Relaxed structures: F-43m ZnS(110) on C2/c GdNbO4(010)

4 cells of ZnS(110) on 3 of GdNbO4(010), with [1-10] along [102]; the film is strained by +2.1% and −2.6% in the plane and +0.5% along its normal. The learned potential PET-MAD placed the film on the substrate, for up to three pairs of terminations. DFT then relaxed up to 6 Å on each side of the interface, with the rest of the substrate held and the rest of the film rigid, and the same atoms of each slab alone.

The interface (24 Gd, 24 Nb, 96 O, 40 S and 40 Zn atoms), relaxed in r2SCAN+rVV10:
224
Lattice="5.4927 5.3099 0 -9.7922 5.3099 0 0 0 53.76" pbc="T T F"
O -4.947 4.219 6.842
O 0.148 4.219 6.842
O -6.989 6.413 6.841
O -1.894 6.413 6.841
O 3.201 6.413 6.841
O -4.549 9.529 6.842
Gd -3.622 2.656 7.828
Gd 1.473 2.656 7.828
Gd -3.224 7.966 7.828
Nb -5.971 5.312 7.887
Nb -0.876 5.312 7.887
Nb 4.219 5.312 7.887
O -0.046 1.275 8.708
O -7.194 4.035 8.703
O -2.099 4.035 8.703
O 2.996 4.035 8.703
O -4.743 6.585 8.708
O 0.352 6.585 8.708
O -4.59 3.988 9.519
O 0.505 3.988 9.519
O -7.348 6.632 9.518
O -2.253 6.632 9.518
O 2.842 6.632 9.518
O -4.192 9.298 9.519
Nb -8.519 5.311 10.29
Nb -3.424 5.311 10.29
Nb 1.671 5.312 10.29
Gd -1.073 2.656 10.533
Gd -5.771 7.965 10.533
Gd -0.675 7.966 10.533
O 0.057 0.846 11.408
O -7.301 4.465 11.405
O -2.206 4.465 11.405
O 2.889 4.465 11.405
O -4.641 6.155 11.408
O 0.454 6.156 11.408
O -2.429 1.815 12.282
O -4.816 3.495 12.282
O 0.279 3.495 12.282
O -7.126 7.125 12.282
O -2.031 7.125 12.282
O -4.418 8.805 12.282
Gd -5.971 5.31 13.177
Gd -0.876 5.31 13.177
Gd 4.219 5.31 13.177
Nb -3.622 2.655 13.424
Nb 1.473 2.655 13.424
Nb -3.225 7.965 13.424
O 0.322 1.356 14.245
O -2.472 3.954 14.245
O 2.623 3.954 14.245
O -4.375 6.666 14.245
O 0.72 6.666 14.245
O -2.074 9.264 14.245
O -2.226 1.356 14.95
O -5.019 3.954 14.95
O 0.076 3.954 14.95
O -6.923 6.665 14.95
O -1.828 6.666 14.95
O -4.621 9.264 14.95
Nb -1.075 2.655 15.771
Nb -5.772 7.965 15.771
Nb -0.677 7.965 15.771
Gd -8.518 5.31 16.017
Gd -3.424 5.31 16.017
Gd 1.671 5.31 16.017
O 0.119 1.815 16.912
O -2.268 3.495 16.912
O 2.826 3.495 16.912
O -4.579 7.125 16.912
O 0.517 7.125 16.912
O -1.871 8.805 16.912
O -4.777 4.47 17.79
O 0.318 4.47 17.79
O -7.165 6.15 17.79
O -2.07 6.15 17.79
O 3.025 6.15 17.79
O -4.38 9.78 17.79
Gd -3.622 2.655 18.685
Gd 1.473 2.655 18.685
Gd -3.225 7.965 18.685
Nb -5.971 5.31 18.931
Nb -0.876 5.31 18.931
Nb 4.219 5.31 18.931
O -0.123 1.299 19.752
O -7.122 4.01 19.752
O -2.027 4.011 19.752
O 3.068 4.011 19.752
O -4.82 6.609 19.752
O 0.275 6.609 19.752
O -4.574 4.011 20.457
O 0.521 4.011 20.457
O -7.368 6.609 20.457
O -2.273 6.609 20.457
O 2.822 6.609 20.457
O -4.176 9.321 20.457
Nb -8.518 5.31 21.278
Nb -3.424 5.31 21.278
Nb 1.671 5.31 21.278
Gd -1.075 2.655 21.524
Gd -5.772 7.965 21.524
Gd -0.677 7.965 21.524
O 0.08 0.84 22.419
O -7.325 4.47 22.419
O -2.23 4.47 22.419
O 2.865 4.47 22.419
O -4.617 6.15 22.419
O 0.478 6.15 22.419
O -2.445 1.831 23.333
O -4.814 3.488 23.349
O 0.276 3.532 23.285
O -7.127 7.119 23.275
O -2.022 7.103 23.315
O -4.419 8.802 23.284
Gd -5.95 5.308 24.191
Gd -0.877 5.316 24.229
Gd 4.199 5.319 24.166
Nb 1.475 2.672 24.4
Nb -3.225 7.965 24.429
Nb -3.624 2.658 24.507
O 0.255 1.398 25.16
O 2.653 3.956 25.222
O -2.034 9.26 25.179
O -2.445 3.964 25.296
O -4.381 6.661 25.258
O 0.667 6.689 25.312
O -7.023 6.689 25.916
O -4.536 9.27 25.918
O -2.309 1.371 26.015
O 0.167 3.951 26.002
O -4.938 3.931 26.079
O -1.897 6.683 26.076
Nb -5.79 7.994 26.685
Nb -1.046 2.646 26.773
Gd -8.534 5.337 26.841
Nb -0.659 7.939 26.867
Gd -3.43 5.314 27.124
Gd 1.702 5.285 27.092
O 0.008 1.593 27.786
O 3.101 3.691 27.845
O -1.777 9.104 27.83
O -4.864 6.958 27.897
O -2.045 3.687 27.977
O 0.322 6.912 28.006
S 0.653 3.763 29.702
S 3.304 6.247 29.667
S -5.12 4.563 29.763
S -2.496 7.018 29.795
Zn -1.564 3.155 29.91
Zn -1.811 9.2 29.919
Zn -4.767 6.824 29.952
Zn 1.172 5.872 30.272
S -8.55 5.398 31.333
Zn 1.631 2.476 31.383
Zn 4.392 5.114 31.389
S -5.856 8.11 31.488
Zn -4.552 3.825 31.839
S -2.296 4.082 31.865
Zn -1.901 6.336 31.87
S 0.326 6.909 32.013
S 0.886 3.375 33.489
Zn -7.827 4.516 33.456
S 3.637 6.023 33.484
Zn -5.075 7.164 33.507
S -5.54 4.884 33.616
S -2.799 7.526 33.618
Zn -1.39 2.99 33.657
Zn 1.355 5.66 33.656
Zn 1.655 2.442 35.469
Zn -4.614 3.77 35.469
S -2.33 4.128 35.468
Zn 4.401 5.097 35.469
S -8.6 5.456 35.468
Zn -1.868 6.425 35.469
S 0.416 6.783 35.468
S -5.853 8.111 35.468
Zn -1.48 3.106 37.377
S 0.804 3.464 37.375
Zn -7.749 4.433 37.377
S -5.465 4.792 37.375
Zn 1.266 5.761 37.377
S 3.551 6.119 37.375
Zn -5.003 7.088 37.377
S -2.718 7.447 37.375
Zn 1.655 2.442 39.285
Zn -4.614 3.77 39.285
S -2.33 4.128 39.283
Zn 4.401 5.097 39.285
S -8.6 5.456 39.283
Zn -1.868 6.425 39.285
S 0.416 6.783 39.283
S -5.853 8.111 39.283
Zn -1.48 3.106 41.192
S 0.804 3.464 41.191
Zn -7.749 4.433 41.192
S -5.465 4.792 41.191
Zn 1.266 5.761 41.192
S 3.551 6.119 41.191
Zn -5.003 7.088 41.192
S -2.718 7.447 41.191
Zn 1.659 2.432 43.07
Zn -4.61 3.76 43.07
S -2.32 4.116 43.117
Zn 4.406 5.087 43.07
S -8.589 5.444 43.117
Zn -1.863 6.415 43.07
S 0.427 6.771 43.117
S -5.842 8.099 43.117
S 0.807 3.467 44.983
S -5.462 4.795 44.983
S 3.553 6.122 44.983
S -2.716 7.45 44.983
Zn -1.478 3.115 45.082
Zn -7.748 4.442 45.082
Zn 1.268 5.77 45.082
Zn -5.001 7.097 45.082
Zn 1.894 2.143 46.474
Zn -4.375 3.471 46.474
Zn 4.64 4.798 46.474
Zn -1.629 6.126 46.474
S -2.277 4.049 47.034
S -8.547 5.376 47.034
S 0.469 6.704 47.034
S -5.8 8.031 47.034

The strained slab of F-43m ZnS(110) alone (40 S and 40 Zn atoms), relaxed in r2SCAN+rVV10:
80
Lattice="5.4927 5.3099 0 -9.7922 5.3099 0 0 0 30.72" pbc="T T F"
S 0.85 3.412 6.655
S -5.419 4.74 6.654
S 3.596 6.067 6.655
S -2.673 7.396 6.654
Zn -1.246 2.833 7.215
Zn -7.515 4.162 7.215
Zn 1.5 5.488 7.215
Zn -4.77 6.816 7.215
Zn 1.649 2.478 8.608
Zn -4.62 3.805 8.607
Zn 4.395 5.132 8.608
Zn -1.874 6.46 8.608
S -2.335 4.157 8.709
S -8.604 5.485 8.71
S 0.411 6.812 8.71
S -5.857 8.139 8.71
Zn -1.482 3.121 10.619
S 0.807 3.478 10.576
Zn -7.751 4.448 10.619
S -5.461 4.805 10.576
Zn 1.264 5.776 10.619
S 3.554 6.133 10.576
Zn -5.005 7.103 10.619
S -2.715 7.461 10.576
Zn 1.647 2.471 12.501
Zn -4.623 3.799 12.501
S -2.339 4.157 12.499
Zn 4.393 5.126 12.501
S -8.608 5.485 12.499
Zn -1.876 6.454 12.501
S 0.408 6.812 12.499
S -5.861 8.139 12.499
Zn -1.488 3.135 14.408
S 0.796 3.493 14.407
Zn -7.757 4.462 14.408
S -5.473 4.821 14.407
Zn 1.258 5.79 14.408
S 3.543 6.148 14.407
Zn -5.011 7.117 14.408
S -2.727 7.476 14.407
Zn 1.647 2.471 16.316
Zn -4.623 3.799 16.316
S -2.339 4.157 16.315
Zn 4.393 5.126 16.316
S -8.608 5.485 16.315
Zn -1.876 6.454 16.316
S 0.408 6.812 16.315
S -5.861 8.139 16.315
Zn -1.488 3.135 18.224
S 0.796 3.493 18.223
Zn -7.757 4.462 18.224
S -5.473 4.821 18.223
Zn 1.258 5.79 18.224
S 3.543 6.148 18.223
Zn -5.011 7.117 18.224
S -2.727 7.476 18.223
Zn 1.651 2.461 20.102
Zn -4.618 3.789 20.102
S -2.328 4.145 20.149
Zn 4.398 5.116 20.102
S -8.597 5.473 20.149
Zn -1.872 6.444 20.102
S 0.419 6.8 20.149
S -5.851 8.128 20.149
S 0.799 3.496 22.014
S -5.471 4.824 22.014
S 3.545 6.151 22.014
S -2.724 7.479 22.014
Zn -1.487 3.144 22.114
Zn -7.756 4.471 22.114
Zn 1.26 5.799 22.114
Zn -5.01 7.126 22.114
Zn 1.886 2.172 23.505
Zn -4.383 3.5 23.505
Zn 4.632 4.827 23.505
Zn -1.637 6.155 23.505
S -2.286 4.078 24.066
S -8.555 5.405 24.066
S 0.461 6.733 24.066
S -5.809 8.06 24.066
